Relaxed structures from a DFT study of SiCl3 adsorbed on Si-terminated NbSi2(10-12)

They can include metastable forms and reference structures, such as a clean host or a free molecule. Learned potentials proposed many of the starting structures, and made any amorphous part.

A slab (Cl3Nb27Si61), relaxed in rev-vdW-DF2 with the first 45 atoms held:
91
Lattice="14.3393 0 0 -4.658 10.7008 0 0 0 25" pbc="T T F"
Si 10.837 1.617 6
Si 6.56 2.243 6.037
Si -0.275 5.184 6
Si 9.787 5.81 6.037
Si 2.952 8.751 6
Si -1.325 9.377 6.037
Si 13.782 0.504 6.487
Si 2.67 4.071 6.487
Si 5.897 7.638 6.487
Nb 8.364 0.541 6.881
Si 4.105 1.081 6.863
Nb 11.592 4.108 6.881
Si 7.332 4.648 6.863
Nb 0.479 7.674 6.881
Si 10.559 8.215 6.863
Nb 0.284 2.986 7.313
Nb 3.511 6.553 7.313
Nb 6.738 10.12 7.313
Nb 1.702 0.082 7.744
Nb 4.929 3.648 7.744
Nb 8.156 7.215 7.744
Si 9.119 3.031 7.763
Si -1.993 6.598 7.763
Si 1.234 10.165 7.763
Si 12.238 1.901 8.138
Si 1.126 5.468 8.138
Si 4.353 9.035 8.138
Si 6.803 2.023 8.588
Si 2.526 2.649 8.626
Si 10.03 5.59 8.588
Si 5.753 6.216 8.626
Si -1.082 9.157 8.588
Si 8.981 9.783 8.626
Si 9.748 0.911 9.076
Si -1.364 4.478 9.076
Si 1.863 8.045 9.076
Nb 4.331 0.947 9.47
Si 0.071 1.487 9.451
Nb 7.558 4.514 9.47
Si 3.298 5.054 9.451
Nb 10.785 8.081 9.47
Si 6.525 8.621 9.451
Nb 10.589 3.393 9.901
Nb -0.523 6.96 9.901
Nb 2.704 10.526 9.901
Nb 12.004 0.489 10.307
Si 5.082 3.428 10.332
Nb 0.891 4.063 10.306
Si 8.315 6.993 10.322
Nb 4.119 7.627 10.31
Si -2.807 10.556 10.322
Si 11.443 5.875 10.706
Si 0.33 9.44 10.718
Si 8.218 2.303 10.756
Si 2.718 2.429 11.213
Si 12.84 3.066 11.174
Si 5.951 5.982 11.224
Si 1.719 6.629 11.183
Si 4.949 10.196 11.174
Si 9.186 9.565 11.251
Si 5.728 1.345 11.692
Si 8.93 4.902 11.708
Si -2.189 8.463 11.718
Nb 0.31 1.381 12.036
Nb 3.526 4.95 12.024
Nb 6.764 8.516 12.038
Si 10.486 1.865 12.18
Si -0.65 5.452 12.207
Si 2.63 8.985 12.218
Nb 3.34 0.223 12.418
Nb 9.806 7.338 12.418
Nb 6.58 3.784 12.485
Si 12.293 0.23 12.944
Nb 7.966 0.878 12.942
Si 1.164 3.769 12.946
Nb 11.197 4.451 12.852
Nb 0.067 7.968 12.86
Si 4.422 7.313 12.958
Si 4.158 2.657 13.191
Si 7.389 6.236 13.19
Si -3.702 9.77 13.225
Si 0.976 10.3 13.436
Si 12.822 2.612 13.577
Si 9.007 3.283 13.556
Si 1.674 6.122 13.581
Si -2.201 6.85 13.602
Si 4.978 9.741 13.561
Si 6.48 3.427 15.067
Cl 7.015 1.227 15.449
Cl 4.742 3.583 16.255
Cl 7.898 4.242 16.408

A slab (Cl3Nb27Si61), relaxed in rev-vdW-DF2 with the first 45 atoms held:
91
Lattice="14.3393 0 0 -4.658 10.7008 0 0 0 25" pbc="T T F"
Si 10.837 1.617 6
Si 6.56 2.243 6.037
Si -0.275 5.184 6
Si 9.787 5.81 6.037
Si 2.952 8.751 6
Si -1.325 9.377 6.037
Si 13.782 0.504 6.487
Si 2.67 4.071 6.487
Si 5.897 7.638 6.487
Nb 8.364 0.541 6.881
Si 4.105 1.081 6.863
Nb 11.592 4.108 6.881
Si 7.332 4.648 6.863
Nb 0.479 7.674 6.881
Si 10.559 8.215 6.863
Nb 0.284 2.986 7.313
Nb 3.511 6.553 7.313
Nb 6.738 10.12 7.313
Nb 1.702 0.082 7.744
Nb 4.929 3.648 7.744
Nb 8.156 7.215 7.744
Si 9.119 3.031 7.763
Si -1.993 6.598 7.763
Si 1.234 10.165 7.763
Si 12.238 1.901 8.138
Si 1.126 5.468 8.138
Si 4.353 9.035 8.138
Si 6.803 2.023 8.588
Si 2.526 2.649 8.626
Si 10.03 5.59 8.588
Si 5.753 6.216 8.626
Si -1.082 9.157 8.588
Si 8.981 9.783 8.626
Si 9.748 0.911 9.076
Si -1.364 4.478 9.076
Si 1.863 8.045 9.076
Nb 4.331 0.947 9.47
Si 0.071 1.487 9.451
Nb 7.558 4.514 9.47
Si 3.298 5.054 9.451
Nb 10.785 8.081 9.47
Si 6.525 8.621 9.451
Nb 10.589 3.393 9.901
Nb -0.523 6.96 9.901
Nb 2.704 10.526 9.901
Nb 11.997 0.497 10.303
Si 5.085 3.424 10.322
Nb 0.898 4.055 10.313
Si 8.306 6.985 10.325
Nb 4.123 7.624 10.308
Si -2.776 10.57 10.345
Si 8.214 2.305 10.707
Si 11.446 5.872 10.714
Si 0.325 9.457 10.731
Si 12.829 3.066 11.184
Si 1.734 6.621 11.156
Si 9.153 9.543 11.18
Si 4.953 10.201 11.177
Si 2.729 2.411 11.265
Si 5.958 5.996 11.257
Si 5.694 1.328 11.705
Si 8.932 4.891 11.713
Si -2.181 8.489 11.718
Nb 0.288 1.375 12.03
Nb 3.543 4.941 12.039
Nb 6.76 8.514 12.037
Si 10.46 1.894 12.211
Si -0.636 5.431 12.205
Si 2.601 9.008 12.191
Nb 6.584 3.768 12.413
Nb 9.808 7.343 12.418
Nb 3.342 0.205 12.519
Si 12.275 0.205 12.936
Nb 7.966 0.884 12.857
Nb 11.189 4.434 12.864
Si 4.395 7.361 12.945
Nb 0.098 8.001 12.878
Si 1.154 3.753 12.959
Si 4.212 2.658 13.215
Si 7.429 6.199 13.217
Si -3.846 9.788 13.171
Si 1.71 6.133 13.537
Si -2.21 6.804 13.52
Si 12.776 2.567 13.584
Si 8.916 3.294 13.605
Si 4.939 9.748 13.576
Si 1.11 10.403 13.565
Si -0.452 8.575 15.349
Cl -1.802 10.346 15.278
Cl -1.54 7.317 16.647
Cl 1.034 9.284 16.659

A slab (Cl3Nb27Si61), relaxed in rev-vdW-DF2 with the first 45 atoms held:
91
Lattice="14.3393 0 0 -4.658 10.7008 0 0 0 25" pbc="T T F"
Si 10.837 1.617 6
Si 6.56 2.243 6.037
Si -0.275 5.184 6
Si 9.787 5.81 6.037
Si 2.952 8.751 6
Si -1.325 9.377 6.037
Si 13.782 0.504 6.487
Si 2.67 4.071 6.487
Si 5.897 7.638 6.487
Nb 8.364 0.541 6.881
Si 4.105 1.081 6.863
Nb 11.592 4.108 6.881
Si 7.332 4.648 6.863
Nb 0.479 7.674 6.881
Si 10.559 8.215 6.863
Nb 0.284 2.986 7.313
Nb 3.511 6.553 7.313
Nb 6.738 10.12 7.313
Nb 1.702 0.082 7.744
Nb 4.929 3.648 7.744
Nb 8.156 7.215 7.744
Si 9.119 3.031 7.763
Si -1.993 6.598 7.763
Si 1.234 10.165 7.763
Si 12.238 1.901 8.138
Si 1.126 5.468 8.138
Si 4.353 9.035 8.138
Si 6.803 2.023 8.588
Si 2.526 2.649 8.626
Si 10.03 5.59 8.588
Si 5.753 6.216 8.626
Si -1.082 9.157 8.588
Si 8.981 9.783 8.626
Si 9.748 0.911 9.076
Si -1.364 4.478 9.076
Si 1.863 8.045 9.076
Nb 4.331 0.947 9.47
Si 0.071 1.487 9.451
Nb 7.558 4.514 9.47
Si 3.298 5.054 9.451
Nb 10.785 8.081 9.47
Si 6.525 8.621 9.451
Nb 10.589 3.393 9.901
Nb -0.523 6.96 9.901
Nb 2.704 10.526 9.901
Nb 11.997 0.498 10.303
Si 5.085 3.424 10.322
Nb 0.898 4.055 10.314
Si 8.306 6.985 10.325
Nb 4.123 7.624 10.308
Si -2.777 10.57 10.345
Si 8.215 2.305 10.707
Si 11.446 5.873 10.714
Si 0.325 9.457 10.73
Si 12.829 3.067 11.184
Si 1.734 6.621 11.156
Si 9.153 9.543 11.181
Si 4.953 10.201 11.177
Si 2.729 2.412 11.264
Si 5.959 5.996 11.257
Si 5.694 1.329 11.705
Si 8.932 4.891 11.713
Si -2.181 8.489 11.718
Nb 0.288 1.375 12.03
Nb 3.543 4.941 12.039
Nb 6.76 8.514 12.037
Si 10.46 1.894 12.211
Si -0.637 5.431 12.205
Si 2.601 9.008 12.19
Nb 6.584 3.768 12.413
Nb 9.808 7.343 12.418
Nb 3.342 0.206 12.519
Si 12.275 0.205 12.937
Nb 7.967 0.884 12.857
Nb 11.189 4.434 12.864
Si 4.394 7.36 12.945
Nb 0.098 8.002 12.878
Si 1.155 3.752 12.96
Si 4.212 2.659 13.215
Si 7.429 6.199 13.216
Si -3.847 9.788 13.172
Si 1.709 6.133 13.536
Si -2.21 6.806 13.522
Si 12.775 2.566 13.584
Si 8.916 3.295 13.605
Si 4.939 9.748 13.576
Si 1.11 10.403 13.563
Si -0.451 8.578 15.348
Cl -1.802 10.35 15.275
Cl -1.536 7.321 16.65
Cl 1.038 9.29 16.655

A slab (Cl3Nb27Si61), relaxed in rev-vdW-DF2 with the first 45 atoms held:
91
Lattice="14.3393 0 0 -4.658 10.7008 0 0 0 25" pbc="T T F"
Si 10.837 1.617 6
Si 6.56 2.243 6.037
Si -0.275 5.184 6
Si 9.787 5.81 6.037
Si 2.952 8.751 6
Si -1.325 9.377 6.037
Si 13.782 0.504 6.487
Si 2.67 4.071 6.487
Si 5.897 7.638 6.487
Nb 8.364 0.541 6.881
Si 4.105 1.081 6.863
Nb 11.592 4.108 6.881
Si 7.332 4.648 6.863
Nb 0.479 7.674 6.881
Si 10.559 8.215 6.863
Nb 0.284 2.986 7.313
Nb 3.511 6.553 7.313
Nb 6.738 10.12 7.313
Nb 1.702 0.082 7.744
Nb 4.929 3.648 7.744
Nb 8.156 7.215 7.744
Si 9.119 3.031 7.763
Si -1.993 6.598 7.763
Si 1.234 10.165 7.763
Si 12.238 1.901 8.138
Si 1.126 5.468 8.138
Si 4.353 9.035 8.138
Si 6.803 2.023 8.588
Si 2.526 2.649 8.626
Si 10.03 5.59 8.588
Si 5.753 6.216 8.626
Si -1.082 9.157 8.588
Si 8.981 9.783 8.626
Si 9.748 0.911 9.076
Si -1.364 4.478 9.076
Si 1.863 8.045 9.076
Nb 4.331 0.947 9.47
Si 0.071 1.487 9.451
Nb 7.558 4.514 9.47
Si 3.298 5.054 9.451
Nb 10.785 8.081 9.47
Si 6.525 8.621 9.451
Nb 10.589 3.393 9.901
Nb -0.523 6.96 9.901
Nb 2.704 10.526 9.901
Nb 12.009 0.494 10.309
Si 5.084 3.429 10.321
Nb 0.892 4.059 10.308
Si 8.319 6.994 10.322
Nb 4.124 7.628 10.314
Si -2.803 10.557 10.326
Si 8.221 2.325 10.703
Si 11.446 5.87 10.712
Si 0.332 9.435 10.712
Si 4.964 10.198 11.134
Si 2.726 2.429 11.241
Si 12.835 3.07 11.187
Si 1.721 6.628 11.185
Si 5.951 5.999 11.262
Si 9.184 9.566 11.259
Si 5.711 1.343 11.703
Si 8.939 4.897 11.701
Si -2.177 8.46 11.714
Nb 0.31 1.383 12.04
Nb 3.536 4.944 12.036
Nb 6.768 8.51 12.04
Si 10.468 1.897 12.212
Si -0.652 5.464 12.217
Si 2.583 9.008 12.21
Nb 3.361 0.21 12.415
Nb 6.589 3.774 12.404
Nb 9.816 7.338 12.411
Si 12.27 0.235 12.944
Nb 7.982 0.876 12.865
Si 1.162 3.784 12.945
Nb 11.188 4.452 12.87
Nb 0.081 8.005 12.866
Si 4.367 7.338 12.96
Si 4.167 2.638 13.207
Si 7.441 6.195 13.209
Si -3.683 9.768 13.216
Si 4.945 9.717 13.498
Si 1.027 10.393 13.541
Si 12.813 2.608 13.588
Si 8.928 3.288 13.601
Si 1.692 6.153 13.586
Si -2.195 6.863 13.608
Si 7.784 0.804 15.49
Cl 6.293 2.033 16.329
Cl 2.762 9.619 16.372
Cl 9.526 1.438 16.497

A slab (Cl3Nb27Si61), relaxed in rev-vdW-DF2 with the first 45 atoms held:
91
Lattice="14.3393 0 0 -4.658 10.7008 0 0 0 25" pbc="T T F"
Si 10.837 1.617 6
Si 6.56 2.243 6.037
Si -0.275 5.184 6
Si 9.787 5.81 6.037
Si 2.952 8.751 6
Si -1.325 9.377 6.037
Si 13.782 0.504 6.487
Si 2.67 4.071 6.487
Si 5.897 7.638 6.487
Nb 8.364 0.541 6.881
Si 4.105 1.081 6.863
Nb 11.592 4.108 6.881
Si 7.332 4.648 6.863
Nb 0.479 7.674 6.881
Si 10.559 8.215 6.863
Nb 0.284 2.986 7.313
Nb 3.511 6.553 7.313
Nb 6.738 10.12 7.313
Nb 1.702 0.082 7.744
Nb 4.929 3.648 7.744
Nb 8.156 7.215 7.744
Si 9.119 3.031 7.763
Si -1.993 6.598 7.763
Si 1.234 10.165 7.763
Si 12.238 1.901 8.138
Si 1.126 5.468 8.138
Si 4.353 9.035 8.138
Si 6.803 2.023 8.588
Si 2.526 2.649 8.626
Si 10.03 5.59 8.588
Si 5.753 6.216 8.626
Si -1.082 9.157 8.588
Si 8.981 9.783 8.626
Si 9.748 0.911 9.076
Si -1.364 4.478 9.076
Si 1.863 8.045 9.076
Nb 4.331 0.947 9.47
Si 0.071 1.487 9.451
Nb 7.558 4.514 9.47
Si 3.298 5.054 9.451
Nb 10.785 8.081 9.47
Si 6.525 8.621 9.451
Nb 10.589 3.393 9.901
Nb -0.523 6.96 9.901
Nb 2.704 10.526 9.901
Nb 12 0.496 10.304
Si 5.103 3.428 10.328
Nb 0.895 4.069 10.301
Si 8.31 6.991 10.317
Nb 4.119 7.625 10.302
Si -2.796 10.555 10.354
Si 8.228 2.3 10.705
Si 11.449 5.865 10.704
Si 0.344 9.428 10.703
Si 2.662 2.393 11.247
Si 12.844 3.08 11.202
Si 5.958 5.994 11.248
Si 1.711 6.633 11.163
Si 4.949 10.197 11.179
Si 9.14 9.562 11.255
Si 5.751 1.256 11.703
Si 8.946 4.893 11.702
Si -2.133 8.421 11.658
Nb 3.525 4.984 12.022
Nb 6.752 8.497 12.034
Nb 0.287 1.385 12.154
Si 10.446 1.906 12.181
Si -0.657 5.449 12.245
Si 2.602 9.01 12.196
Nb 6.629 3.767 12.402
Nb 9.814 7.328 12.396
Nb 3.37 0.188 12.459
Si 12.179 0.19 12.941
Nb 7.982 0.882 12.87
Si 1.177 3.873 12.894
Nb 11.189 4.452 12.862
Si 4.388 7.366 12.947
Nb 0.082 8.024 12.864
Si 4.309 2.752 12.989
Si -3.657 9.696 13.141
Si 7.43 6.195 13.205
Si 12.65 2.502 13.607
Si 8.939 3.289 13.608
Si 1.776 6.258 13.579
Si -2.197 6.879 13.606
Si 4.924 9.72 13.582
Si 1.111 10.358 13.605
Si 0.825 1.472 14.7
Cl 3.063 1.135 14.969
Cl -4.48 10.584 15.969
Cl 0.654 3.069 16.072
